Relaxed surfaces of GePtF6 (Fm-3m)

Miller indices refer to the conventional cell with roughly a = 8.0 Å. A slab's termination, or an adsorbate's site, needn't be the most stable one. Unless it was free, the lattice is the bulk crystal's, which may come from another functional.

A (111) slab (72 F, 12 Ge and 12 Pt atoms), relaxed in r2SCAN with the first 36 atoms held:
96
Lattice="9.7999 0 0 0 11.3291 0 0 0 28.0872" pbc="T T F"
Pt 6.514 0 11.732
Pt 1.614 2.832 11.732
Pt 6.514 5.665 11.732
Pt 1.614 8.497 11.732
F 8.308 0 13.003
F 0.713 1.273 13.005
F 5.613 1.559 13.005
F 3.408 2.832 13.003
F 5.613 4.105 13.005
F 0.713 4.392 13.005
F 8.308 5.665 13.003
F 0.713 6.937 13.005
F 5.613 7.224 13.005
F 3.408 8.497 13.003
F 5.613 9.77 13.005
F 0.713 10.056 13.005
Ge 9.777 0 14.044
Ge 4.877 2.832 14.044
Ge 9.777 5.665 14.044
Ge 4.877 8.497 14.044
F 1.447 0 15.084
F 9.041 1.273 15.082
F 4.142 1.559 15.082
F 6.347 2.832 15.084
F 4.142 4.105 15.082
F 9.041 4.392 15.082
F 1.447 5.665 15.084
F 9.041 6.937 15.082
F 4.142 7.224 15.082
F 6.347 8.497 15.084
F 4.142 9.77 15.082
F 9.041 10.056 15.082
Pt 3.24 0 16.355
Pt 8.14 2.832 16.355
Pt 3.24 5.665 16.355
Pt 8.14 8.497 16.355
F 8.309 3.455 8.249
F 3.413 5.046 8.248
F 3.364 1.026 8.327
F 8.262 7.473 8.326
F 3.887 9.884 8.509
F 8.788 9.943 8.508
F 7.668 1.127 8.954
F 2.768 7.371 8.957
Pt 9.495 0.379 9.196
Pt 4.595 8.12 9.198
F 6.394 9.013 9.214
F 1.495 10.815 9.212
F 5.853 3.046 9.447
F 0.954 5.452 9.444
Ge 7.534 2.878 9.644
Ge 2.634 5.619 9.643
Ge 8.17 8.563 9.632
Ge 3.27 11.264 9.632
F 0.122 2.169 9.974
F 5.022 6.33 9.976
F 4.979 0.161 10.191
F 0.079 8.334 10.191
F 2.964 4.116 10.562
F 7.867 4.377 10.568
F 2.682 1.145 10.826
F 7.582 7.353 10.826
F 7.957 9.827 10.903
F 3.054 10.001 10.904
F 7.556 1.998 11.197
F 2.656 6.494 11.197
F 7.098 0.829 16.89
F 2.198 7.663 16.891
F 1.798 4.162 17.184
F 6.701 4.337 17.183
F 2.173 1.689 17.261
F 7.072 6.81 17.261
F 6.79 9.78 17.525
F 1.888 10.042 17.519
F 9.676 2.67 17.897
F 4.776 5.826 17.896
F 4.732 0.665 18.111
F 9.633 7.833 18.113
Ge 2.22 8.543 18.443
Ge 7.12 11.283 18.444
Ge 1.584 2.899 18.455
Ge 6.484 5.599 18.455
F 3.901 8.711 18.64
F 8.801 11.117 18.643
Pt 5.159 2.455 18.889
F 3.36 3.349 18.873
F 8.26 5.151 18.876
Pt 0.259 6.043 18.891
F 6.987 1.706 19.13
F 2.086 6.792 19.133
F 5.867 4.219 19.579
F 0.966 4.279 19.579
F 1.493 1.808 19.761
F 6.391 6.69 19.76
F 1.445 9.119 19.838
F 6.342 10.711 19.839

A (111) slab (36 F, 6 Ge and 6 Pt atoms), relaxed in r2SCAN with the first 30 atoms held:
48
Lattice="5.6645 0 0 0 9.7999 0 0 0 30.1689" pbc="T T F"
F 2.832 0.156 11.732
F 1.559 2.362 11.735
F 4.105 2.362 11.735
F 0 5.056 11.732
F 1.273 7.261 11.735
F 4.392 7.261 11.735
Ge 2.832 1.626 12.773
Ge 0 6.526 12.773
F 1.559 0.89 13.812
F 4.105 0.89 13.812
F 2.832 3.095 13.814
F 1.273 5.79 13.812
F 4.392 5.79 13.812
F 0 7.995 13.814
Pt 2.832 4.889 15.084
Pt 0 9.789 15.084
F 0 1.782 16.355
F 1.273 3.987 16.357
F 4.392 3.987 16.357
F 2.832 6.682 16.355
F 1.559 8.887 16.357
F 4.105 8.887 16.357
Ge 0 3.252 17.396
Ge 2.832 8.151 17.396
F 1.273 2.516 18.434
F 4.392 2.516 18.434
F 0 4.721 18.436
F 1.559 7.416 18.434
F 4.105 7.416 18.434
F 2.832 9.621 18.436
F 0 9.193 7.366
F 1.418 7.876 9.025
F 4.246 7.876 9.025
Ge 0 9.117 9.057
F 1.223 0.778 9.289
F 4.442 0.778 9.289
Pt 2.832 7.539 10.43
Pt 0 1.726 10.575
F 0 8.982 10.764
F 2.832 5.694 19.405
Pt 2.832 3.15 19.595
Pt 0 7.137 19.738
F 1.61 4.098 20.88
F 4.055 4.098 20.88
Ge 2.832 5.559 21.112
F 1.414 6.8 21.144
F 4.251 6.8 21.144
F 2.832 5.484 22.804
